Relaxed structures from a DFT study of atomic H adsorbed on Pt(111), with a quarter layer of O in fcc hollows (2×2)

They can include metastable forms and reference structures, such as a clean host or a free molecule. Learned potentials proposed many of the starting structures, and made any amorphous part.

A slab (HO4Pt64), relaxed in r2SCAN+rVV10 with the first 32 atoms held:
69
Lattice="11.1024 0 0 -5.5512 9.615 0 0 0 25" pbc="T T F"
Pt 0 1.603 5
Pt 2.776 1.603 5
Pt 5.551 1.603 5
Pt 8.327 1.603 5
Pt -1.388 4.006 5
Pt 1.388 4.006 5
Pt 4.163 4.006 5
Pt 6.939 4.006 5
Pt -2.776 6.41 5
Pt 0 6.41 5
Pt 2.776 6.41 5
Pt 5.551 6.41 5
Pt -4.163 8.814 5
Pt -1.388 8.814 5
Pt 1.388 8.814 5
Pt 4.163 8.814 5
Pt 1.388 0.801 7.266
Pt 4.163 0.801 7.266
Pt 6.939 0.801 7.266
Pt 9.715 0.801 7.266
Pt 0 3.205 7.266
Pt 2.776 3.205 7.266
Pt 5.551 3.205 7.266
Pt 8.327 3.205 7.266
Pt -1.388 5.609 7.266
Pt 1.388 5.609 7.266
Pt 4.163 5.609 7.266
Pt 6.939 5.609 7.266
Pt -2.776 8.012 7.266
Pt 0 8.012 7.266
Pt 2.776 8.012 7.266
Pt 5.551 8.012 7.266
Pt -1.329 2.364 9.507
Pt 4.229 2.362 9.492
Pt -2.721 4.779 9.511
Pt 0.059 4.767 9.49
Pt 2.826 4.779 9.502
Pt 5.62 4.772 9.492
Pt -4.123 7.178 9.497
Pt -1.38 7.207 9.549
Pt 1.453 7.181 9.49
Pt -5.505 9.588 9.519
Pt -2.726 9.596 9.496
Pt 0.052 9.582 9.511
Pt 2.84 9.584 9.507
Pt 7.009 2.363 9.619
Pt 1.451 2.386 9.664
Pt 4.211 7.166 9.664
Pt 4.298 3.929 11.707
Pt 0.093 6.357 11.707
Pt -4.057 8.753 11.739
Pt 2.834 1.549 11.838
Pt -1.26 3.963 11.751
Pt 5.627 6.387 11.839
Pt 1.49 8.725 11.751
Pt 0.148 1.59 11.883
Pt 5.715 1.565 11.872
Pt 8.386 1.569 11.867
Pt 1.522 3.931 11.9
Pt 7.054 3.884 11.872
Pt 2.909 6.332 11.9
Pt -2.597 6.385 11.861
Pt -1.277 8.671 11.86
Pt 4.249 8.692 11.884
O 4.276 0.727 12.996
O 9.826 0.737 13.02
O 7.059 5.549 12.996
O 2.147 5.171 13.497
H 1.368 5.622 13.86

A slab (HO4Pt64), relaxed in rev-vdW-DF2 with the first 32 atoms held:
69
Lattice="11.1835 0 0 -5.5917 9.6852 0 0 0 25.1825" pbc="T T F"
Pt 0 1.615 5.036
Pt 2.796 1.615 5.036
Pt 5.591 1.615 5.036
Pt 8.388 1.615 5.036
Pt -1.398 4.035 5.036
Pt 1.398 4.035 5.036
Pt 4.193 4.035 5.036
Pt 6.99 4.035 5.036
Pt -2.796 6.457 5.036
Pt 0 6.457 5.036
Pt 2.796 6.457 5.036
Pt 5.592 6.457 5.036
Pt -4.193 8.878 5.036
Pt -1.398 8.878 5.036
Pt 1.398 8.878 5.036
Pt 4.193 8.878 5.036
Pt 1.398 0.807 7.319
Pt 4.193 0.807 7.319
Pt 6.99 0.807 7.319
Pt 9.786 0.807 7.319
Pt 0 3.228 7.319
Pt 2.796 3.228 7.319
Pt 5.592 3.228 7.319
Pt 8.388 3.228 7.319
Pt -1.398 5.65 7.319
Pt 1.398 5.65 7.319
Pt 4.193 5.65 7.319
Pt 6.99 5.65 7.319
Pt -2.796 8.07 7.319
Pt 0 8.07 7.319
Pt 2.796 8.07 7.319
Pt 5.592 8.07 7.319
Pt -1.368 2.394 9.563
Pt 4.23 2.395 9.564
Pt -2.772 4.829 9.574
Pt 0.038 4.83 9.563
Pt 2.819 4.832 9.574
Pt 5.628 4.827 9.565
Pt -4.162 7.241 9.566
Pt 1.431 7.254 9.581
Pt -5.571 9.67 9.574
Pt -2.755 9.666 9.564
Pt 0.038 9.664 9.593
Pt 2.82 9.662 9.582
Pt 1.434 2.401 9.681
Pt 7.024 2.398 9.689
Pt -1.361 7.245 9.689
Pt 4.225 7.246 9.689
Pt -1.35 4.008 11.81
Pt 4.245 4.008 11.812
Pt -4.145 8.846 11.813
Pt 0.098 1.621 11.942
Pt 2.79 1.618 11.926
Pt 8.391 1.62 11.933
Pt 1.442 3.947 11.942
Pt 7.031 3.951 11.945
Pt -2.701 6.462 11.945
Pt -0.004 6.45 11.933
Pt 2.887 6.455 11.948
Pt 5.586 6.46 11.93
Pt 4.241 8.799 11.948
Pt 1.441 8.852 11.913
Pt 5.679 1.624 11.95
Pt -1.362 8.797 11.95
O 4.229 0.786 13.096
O 9.845 0.787 13.096
O 1.445 5.607 13.096
O 7.036 5.622 13.093
H 1.469 8.836 13.477

A slab (HO4Pt64), relaxed in vdW-DF2 with the first 32 atoms held:
69
Lattice="11.6431 0 0 -5.8215 10.0832 0 0 0 26.2175" pbc="T T F"
Pt 0 1.681 5.243
Pt 2.911 1.681 5.243
Pt 5.821 1.681 5.243
Pt 8.732 1.681 5.243
Pt -1.456 4.201 5.243
Pt 1.456 4.201 5.243
Pt 4.366 4.201 5.243
Pt 7.277 4.201 5.243
Pt -2.911 6.722 5.243
Pt 0 6.722 5.243
Pt 2.911 6.722 5.243
Pt 5.821 6.722 5.243
Pt -4.366 9.243 5.243
Pt -1.456 9.243 5.243
Pt 1.456 9.243 5.243
Pt 4.366 9.243 5.243
Pt 1.456 0.84 7.62
Pt 4.366 0.84 7.62
Pt 7.277 0.84 7.62
Pt 10.188 0.84 7.62
Pt 0 3.361 7.62
Pt 2.911 3.361 7.62
Pt 5.821 3.361 7.62
Pt 8.732 3.361 7.62
Pt -1.456 5.882 7.62
Pt 1.456 5.882 7.62
Pt 4.366 5.882 7.62
Pt 7.277 5.882 7.62
Pt -2.911 8.402 7.62
Pt 0 8.402 7.62
Pt 2.911 8.402 7.62
Pt 5.821 8.402 7.62
Pt -1.422 2.483 9.953
Pt 4.414 2.483 9.954
Pt -2.881 5.024 9.968
Pt 0.049 5.031 9.953
Pt 2.939 5.032 9.967
Pt 5.868 5.023 9.955
Pt -4.327 7.531 9.956
Pt 1.497 7.556 9.983
Pt -5.799 10.064 9.967
Pt -2.855 10.06 9.954
Pt 0.052 10.053 9.998
Pt 2.937 10.05 9.984
Pt 1.501 2.495 10.069
Pt 7.321 2.487 10.082
Pt -1.404 7.54 10.082
Pt 4.403 7.541 10.081
Pt -1.389 4.163 12.283
Pt 4.439 4.162 12.285
Pt -4.296 9.198 12.286
Pt 2.885 1.695 12.446
Pt 0.148 1.696 12.462
Pt 5.958 1.7 12.483
Pt 8.719 1.694 12.461
Pt 1.516 4.064 12.462
Pt 7.338 4.066 12.47
Pt -2.762 6.736 12.47
Pt -0.019 6.726 12.461
Pt 3.05 6.73 12.475
Pt 5.795 6.737 12.453
Pt -1.404 9.114 12.483
Pt 4.428 9.118 12.475
Pt 1.513 9.209 12.456
O 4.412 0.814 13.532
O 10.268 0.813 13.532
O 1.519 5.825 13.532
O 7.339 5.845 13.52
H 1.525 9.202 14.028

A slab (HO4Pt64), relaxed in RPBE with the first 32 atoms held:
69
Lattice="11.2922 0 0 -5.6461 9.7794 0 0 0 25.4275" pbc="T T F"
Pt 0 1.63 5.085
Pt 2.824 1.63 5.085
Pt 5.646 1.63 5.085
Pt 8.469 1.63 5.085
Pt -1.412 4.074 5.085
Pt 1.412 4.074 5.085
Pt 4.234 4.074 5.085
Pt 7.058 4.074 5.085
Pt -2.824 6.52 5.085
Pt 0 6.52 5.085
Pt 2.823 6.52 5.085
Pt 5.646 6.52 5.085
Pt -4.234 8.965 5.085
Pt -1.412 8.965 5.085
Pt 1.412 8.965 5.085
Pt 4.234 8.965 5.085
Pt 1.412 0.815 7.39
Pt 4.234 0.815 7.39
Pt 7.058 0.815 7.39
Pt 9.881 0.815 7.39
Pt 0 3.26 7.39
Pt 2.823 3.26 7.39
Pt 5.646 3.26 7.39
Pt 8.469 3.26 7.39
Pt -1.412 5.705 7.39
Pt 1.412 5.705 7.39
Pt 4.234 5.705 7.39
Pt 7.058 5.705 7.39
Pt -2.824 8.149 7.39
Pt 0 8.149 7.39
Pt 2.823 8.149 7.39
Pt 5.646 8.149 7.39
Pt -1.381 2.416 9.653
Pt 4.274 2.417 9.655
Pt -2.798 4.875 9.665
Pt 0.04 4.877 9.653
Pt 2.848 4.88 9.664
Pt 5.684 4.873 9.655
Pt -4.201 7.31 9.656
Pt 1.446 7.326 9.674
Pt -5.625 9.763 9.664
Pt -2.78 9.759 9.655
Pt 0.041 9.756 9.686
Pt 2.847 9.753 9.675
Pt 1.45 2.423 9.781
Pt 7.095 2.419 9.792
Pt -1.371 7.315 9.792
Pt 4.267 7.316 9.792
Pt -1.361 4.045 11.918
Pt 4.29 4.046 11.92
Pt -4.183 8.93 11.921
Pt 2.818 1.633 12.047
Pt 1.46 8.936 12.04
Pt 0.103 1.636 12.062
Pt 5.738 1.637 12.073
Pt 8.476 1.634 12.057
Pt 1.458 3.982 12.062
Pt 7.103 3.987 12.067
Pt -2.724 6.524 12.067
Pt -0.001 6.511 12.057
Pt 2.919 6.516 12.072
Pt 5.643 6.522 12.053
Pt -1.372 8.881 12.073
Pt 4.285 8.883 12.072
O 4.271 0.793 13.222
O 9.947 0.794 13.223
O 1.463 5.656 13.223
O 7.109 5.675 13.219
H 1.481 8.924 13.598
